Relaxed point defects in B2AsP (P3m1)

Each is one defect in a periodic cell, named by the atoms that it adds and removes. Nearby atoms may have rearranged, and its site needn't be the most stable one. Unless it was free, the lattice is the bulk crystal's, which may come from another functional.

One interstitial H atom (As36B72HP36, charge +1), relaxed in r2SCAN+rVV10:
145
Lattice="9.8186 -5.6688 -5.4304 0 11.3375 -5.4304 9.8186 5.6688 5.4304" pbc="T T T"
As 9.821 1.872 -8.77
As 11.516 4.597 -8.791
As 8.197 4.732 -8.774
As 6.528 7.57 -8.77
As 13.1 7.566 -8.793
As 9.728 7.675 -8.797
H 10.509 6.092 -8.503
B 9.828 3.762 -8.029
B 8.165 6.631 -8.029
B 11.502 6.627 -7.982
P 9.825 -1.873 -6.074
P 11.465 0.948 -6.063
P 8.186 0.952 -6.065
P 6.554 3.784 -6.064
P 9.826 3.776 -6.061
P 4.918 6.613 -6.065
P 8.183 6.621 -6.061
P 14.734 6.618 -6.062
P 3.289 9.445 -6.073
P 6.554 9.454 -6.062
P 13.098 9.451 -6.062
P 16.37 9.451 -6.067
P 13.111 3.777 -6.045
P 11.456 6.612 -6.034
P 9.827 9.465 -6.044
B 9.818 -3.763 -5.446
B 8.188 -0.937 -5.431
B 11.463 -0.941 -5.428
B 6.551 1.894 -5.426
B 9.827 1.888 -5.425
B 13.102 1.887 -5.419
B 4.917 4.725 -5.426
B 8.189 4.727 -5.429
B 11.463 4.716 -5.422
B 14.741 4.729 -5.419
B 3.283 7.558 -5.431
B 6.549 7.565 -5.425
B 9.818 7.567 -5.424
B 13.101 7.563 -5.424
B 16.372 7.562 -5.427
B 1.651 10.384 -5.443
B 4.917 10.396 -5.427
B 8.186 10.401 -5.419
B 11.468 10.401 -5.419
B 14.736 10.396 -5.427
B 18.009 10.397 -5.431
As 4.913 -0.936 -3.34
As 8.177 -0.929 -3.342
As 11.472 -0.921 -3.339
As 14.734 -0.945 -3.338
As 3.276 1.891 -3.336
As 6.551 1.895 -3.338
As 9.827 1.896 -3.336
As 13.102 1.898 -3.332
As 16.368 1.892 -3.338
As 1.646 4.723 -3.34
As 4.919 4.723 -3.339
As 8.193 4.73 -3.338
As 11.465 4.725 -3.332
As 14.739 4.731 -3.333
As 18.007 4.724 -3.338
As 3.286 7.543 -3.342
As 6.554 7.563 -3.336
As 9.824 7.565 -3.333
As 13.097 7.562 -3.335
As 16.371 7.565 -3.339
As 4.937 10.394 -3.339
As 8.196 10.397 -3.332
As 11.467 10.398 -3.333
As 14.738 10.395 -3.339
As 6.546 13.231 -3.338
As 9.82 13.229 -3.337
As 13.093 13.231 -3.338
B 6.548 -1.88 -2.598
B 13.091 -1.889 -2.598
B 9.837 -1.825 -2.57
B 14.732 0.946 -2.6
B 4.914 0.952 -2.603
B 8.19 0.959 -2.596
B 11.466 0.961 -2.596
B 3.281 3.781 -2.604
B 6.557 3.786 -2.601
B 9.826 3.784 -2.601
B 13.104 3.788 -2.598
B 16.372 3.782 -2.601
B 1.644 6.613 -2.599
B 4.924 6.612 -2.596
B 8.189 6.619 -2.601
B 11.461 6.618 -2.603
B 14.735 6.623 -2.601
B 18.001 6.613 -2.601
B 3.338 9.427 -2.572
B 6.564 9.451 -2.597
B 9.832 9.455 -2.598
B 13.103 9.451 -2.601
B 16.378 9.456 -2.6
B 4.906 12.282 -2.598
B 8.183 12.286 -2.6
B 11.458 12.288 -2.601
B 14.725 12.283 -2.6
P 1.642 0.948 -0.63
P 4.919 0.948 -0.638
P 14.733 0.948 -0.634
P 17.999 0.948 -0.639
P 8.189 0.952 -0.629
P 11.464 0.952 -0.63
P 3.281 3.785 -0.638
P 6.553 3.783 -0.634
P 9.824 3.783 -0.633
P 13.099 3.784 -0.631
P 16.369 3.786 -0.635
P 4.92 6.615 -0.63
P 8.189 6.616 -0.634
P 11.46 6.616 -0.635
P 14.734 6.62 -0.635
P 13.101 9.45 -0.634
P 6.556 9.452 -0.631
P 9.827 9.451 -0.631
P 8.188 12.285 -0.634
P 11.464 12.282 -0.635
P 9.822 15.114 -0.638
B 3.277 1.892 -0.01
B 6.551 1.894 0.004
B 9.827 1.894 0.006
B 13.099 1.894 0.005
B 16.366 1.896 0.002
B 4.917 4.725 0.004
B 8.189 4.727 0.004
B 11.461 4.727 0.003
B 14.734 4.731 0.004
B 6.554 7.562 0.005
B 9.825 7.56 0.003
B 13.096 7.56 0.004
B 8.191 10.396 0.005
B 11.464 10.394 0.003
B 9.826 13.224 0.002
As 8.189 4.727 2.092
As 11.46 4.725 2.091
As 9.823 7.561 2.091
B 6.552 3.783 2.828
B 9.825 3.782 2.827
B 13.099 3.784 2.824
B 8.186 6.619 2.826
B 11.455 6.614 2.83
B 9.826 9.453 2.823

One interstitial H atom (As36B72HP36, charge -1), relaxed in r2SCAN+rVV10:
145
Lattice="9.8186 -5.6688 -5.4304 0 11.3375 -5.4304 9.8186 5.6688 5.4304" pbc="T T T"
As 9.82 1.892 -8.778
As 8.178 4.724 -8.774
As 11.46 4.724 -8.776
As 6.543 7.56 -8.776
As 9.819 7.563 -8.775
As 13.096 7.561 -8.777
B 9.819 3.789 -8.038
B 8.189 6.613 -8.037
B 11.449 6.613 -8.038
H 9.819 5.678 -6.857
P 9.819 -1.885 -6.068
P 8.188 0.953 -6.067
P 11.449 0.953 -6.066
P 6.537 3.777 -6.065
P 9.818 3.836 -6.092
P 13.099 3.778 -6.065
P 4.917 6.618 -6.066
P 8.228 6.586 -6.092
P 11.407 6.586 -6.093
P 14.72 6.617 -6.067
P 3.276 9.447 -6.068
P 6.548 9.44 -6.066
P 13.089 9.44 -6.067
P 16.362 9.447 -6.068
P 9.819 9.456 -6.065
B 9.819 -3.774 -5.432
B 8.181 -0.939 -5.431
B 11.457 -0.939 -5.432
B 6.544 1.887 -5.431
B 9.819 1.909 -5.432
B 13.094 1.888 -5.431
B 4.904 4.725 -5.431
B 8.164 4.714 -5.417
B 11.474 4.714 -5.418
B 14.734 4.725 -5.431
B 6.559 7.549 -5.434
B 13.079 7.548 -5.434
B 3.276 7.555 -5.432
B 9.818 7.578 -5.416
B 16.361 7.555 -5.432
B 1.641 10.391 -5.432
B 4.915 10.392 -5.431
B 8.181 10.396 -5.431
B 11.457 10.397 -5.431
B 14.723 10.392 -5.431
B 17.996 10.391 -5.431
As 4.914 -0.942 -3.34
As 8.182 -0.943 -3.342
As 11.456 -0.943 -3.342
As 14.726 -0.942 -3.339
As 3.275 1.892 -3.341
As 6.546 1.891 -3.34
As 9.819 1.889 -3.349
As 13.092 1.891 -3.34
As 16.364 1.892 -3.34
As 1.64 4.729 -3.34
As 4.909 4.726 -3.341
As 8.177 4.721 -3.338
As 11.461 4.721 -3.338
As 14.73 4.725 -3.341
As 18 4.729 -3.34
As 3.274 7.559 -3.342
As 6.546 7.559 -3.349
As 9.819 7.565 -3.337
As 13.093 7.559 -3.349
As 16.364 7.559 -3.341
As 4.913 10.394 -3.342
As 8.184 10.393 -3.339
As 11.455 10.394 -3.339
As 14.726 10.394 -3.341
As 6.547 13.226 -3.339
As 9.82 13.227 -3.341
As 13.092 13.226 -3.339
B 6.546 -1.888 -2.604
B 9.819 -1.883 -2.604
B 13.092 -1.887 -2.605
B 4.91 0.948 -2.604
B 8.183 0.948 -2.604
B 11.455 0.948 -2.605
B 14.728 0.948 -2.604
B 3.273 3.782 -2.604
B 6.543 3.78 -2.598
B 9.819 3.779 -2.605
B 13.095 3.78 -2.598
B 16.366 3.782 -2.604
B 1.636 6.618 -2.604
B 4.911 6.616 -2.604
B 8.181 6.615 -2.604
B 11.457 6.616 -2.605
B 14.727 6.616 -2.605
B 18.002 6.617 -2.605
B 3.278 9.449 -2.605
B 6.548 9.449 -2.604
B 13.09 9.449 -2.604
B 16.36 9.448 -2.605
B 9.819 9.452 -2.597
B 4.91 12.285 -2.605
B 8.184 12.284 -2.604
B 11.455 12.285 -2.604
B 14.727 12.285 -2.604
P 1.638 0.946 -0.637
P 4.91 0.946 -0.638
P 8.179 0.946 -0.637
P 11.458 0.947 -0.637
P 14.727 0.945 -0.638
P 18 0.946 -0.638
P 3.273 3.78 -0.638
P 6.542 3.778 -0.633
P 9.818 3.779 -0.638
P 13.095 3.779 -0.634
P 16.364 3.78 -0.638
P 4.909 6.612 -0.637
P 8.182 6.614 -0.638
P 11.455 6.614 -0.638
P 14.727 6.612 -0.638
P 6.55 9.451 -0.637
P 9.819 9.453 -0.633
P 13.088 9.45 -0.637
P 8.183 12.283 -0.638
P 11.454 12.284 -0.638
P 9.818 15.117 -0.638
B 3.279 1.893 -0.003
B 6.545 1.89 0.003
B 9.819 1.889 0
B 13.093 1.89 0.003
B 16.36 1.893 -0.002
B 4.909 4.725 0.002
B 8.182 4.724 0.001
B 11.455 4.724 0.001
B 14.729 4.724 0.002
B 6.546 7.559 0
B 9.819 7.559 0.001
B 13.091 7.559 0
B 8.184 10.394 0.002
B 11.455 10.394 0.002
B 9.819 13.222 -0.003
As 8.181 4.724 2.09
As 11.458 4.724 2.09
As 9.82 7.561 2.09
B 6.543 3.78 2.826
B 9.82 3.781 2.825
B 13.095 3.78 2.826
B 8.182 6.616 2.826
B 11.456 6.616 2.826
B 9.82 9.453 2.825

One interstitial H atom (As36B72HP36, atomic moments summing to 0.6 μB), relaxed in r2SCAN+rVV10:
145
Lattice="9.8186 -5.6688 -5.4304 0 11.3375 -5.4304 9.8186 5.6688 5.4304" pbc="T T T"
As 9.816 1.879 -8.771
As 8.178 4.719 -8.769
As 11.442 4.664 -8.797
As 9.845 7.543 -8.768
As 6.564 7.555 -8.768
As 13.139 7.601 -8.8
B 9.804 3.766 -8.031
B 8.207 6.606 -8.024
B 11.675 6.485 -7.916
H 12.703 5.908 -7.356
P 9.82 -1.892 -6.064
P 8.182 0.941 -6.066
P 11.454 0.944 -6.067
P 6.545 3.777 -6.066
P 9.814 3.777 -6.063
P 13.081 3.786 -6.076
P 4.91 6.61 -6.068
P 8.178 6.614 -6.057
P 14.714 6.616 -6.077
P 3.275 9.442 -6.07
P 6.548 9.446 -6.067
P 9.815 9.449 -6.057
P 16.364 9.449 -6.067
P 13.089 9.452 -6.063
P 11.42 6.632 -5.996
B 9.823 -3.781 -5.425
B 8.184 -0.949 -5.427
B 11.456 -0.945 -5.428
B 6.547 1.887 -5.428
B 9.817 1.887 -5.427
B 13.087 1.892 -5.429
B 4.911 4.721 -5.427
B 8.179 4.722 -5.424
B 11.441 4.727 -5.409
B 14.723 4.725 -5.437
B 3.273 7.549 -5.431
B 6.541 7.555 -5.427
B 9.791 7.571 -5.398
B 13.079 7.569 -5.41
B 16.359 7.559 -5.43
B 1.632 10.384 -5.444
B 4.911 10.391 -5.432
B 8.182 10.396 -5.428
B 11.453 10.395 -5.425
B 14.728 10.393 -5.428
B 18.001 10.391 -5.428
As 8.193 -0.958 -3.34
As 4.915 -0.948 -3.338
As 11.456 -0.938 -3.339
As 14.735 -0.937 -3.341
As 3.278 1.888 -3.339
As 6.555 1.882 -3.341
As 9.821 1.89 -3.339
As 13.096 1.889 -3.34
As 16.368 1.891 -3.336
As 1.636 4.721 -3.34
As 4.917 4.716 -3.34
As 8.182 4.725 -3.336
As 11.454 4.719 -3.328
As 14.727 4.725 -3.344
As 18 4.72 -3.337
As 3.285 7.534 -3.344
As 6.545 7.559 -3.337
As 9.813 7.561 -3.319
As 13.097 7.563 -3.328
As 16.366 7.556 -3.341
As 4.9 10.397 -3.347
As 8.18 10.394 -3.338
As 11.453 10.391 -3.335
As 14.727 10.391 -3.339
As 6.574 13.23 -3.346
As 9.829 13.225 -3.341
As 13.102 13.223 -3.339
B 6.554 -1.894 -2.602
B 9.836 -1.907 -2.595
B 13.095 -1.869 -2.601
B 4.917 0.943 -2.605
B 8.192 0.937 -2.604
B 11.458 0.95 -2.602
B 14.734 0.949 -2.601
B 3.275 3.782 -2.607
B 6.551 3.773 -2.603
B 9.817 3.779 -2.597
B 13.095 3.778 -2.601
B 16.364 3.78 -2.603
B 1.638 6.61 -2.603
B 4.918 6.602 -2.602
B 8.179 6.615 -2.594
B 11.457 6.614 -2.598
B 14.732 6.612 -2.601
B 18.001 6.608 -2.602
B 3.27 9.415 -2.619
B 16.361 9.445 -2.602
B 6.539 9.453 -2.603
B 9.814 9.452 -2.594
B 13.09 9.452 -2.597
B 4.938 12.301 -2.621
B 8.198 12.283 -2.602
B 11.464 12.282 -2.602
B 14.74 12.279 -2.603
P 1.64 0.943 -0.638
P 4.915 0.944 -0.64
P 8.184 0.945 -0.639
P 11.455 0.946 -0.635
P 14.731 0.945 -0.634
P 18.004 0.944 -0.632
P 3.274 3.784 -0.643
P 6.548 3.78 -0.637
P 9.819 3.778 -0.632
P 13.095 3.777 -0.635
P 16.366 3.777 -0.636
P 4.909 6.616 -0.636
P 8.18 6.614 -0.63
P 11.456 6.613 -0.632
P 14.73 6.61 -0.635
P 6.544 9.448 -0.636
P 9.817 9.449 -0.63
P 13.092 9.448 -0.632
P 8.179 12.281 -0.636
P 11.454 12.279 -0.636
P 9.816 15.113 -0.643
B 3.278 1.898 -0.015
B 6.553 1.892 -0.003
B 9.82 1.888 0.003
B 13.094 1.888 0.004
B 16.369 1.888 0.005
B 4.91 4.726 0.001
B 8.183 4.724 0.004
B 11.457 4.721 0.003
B 14.731 4.721 0.004
B 6.545 7.558 0.006
B 9.819 7.557 0.005
B 13.094 7.557 0.004
B 8.181 10.392 0.005
B 11.455 10.391 0.004
B 9.816 13.224 0.001
As 8.184 4.726 2.09
As 11.458 4.721 2.091
As 9.823 7.556 2.093
B 6.55 3.782 2.827
B 9.819 3.777 2.823
B 13.096 3.775 2.825
B 8.188 6.613 2.831
B 11.461 6.611 2.827
B 9.821 9.446 2.829
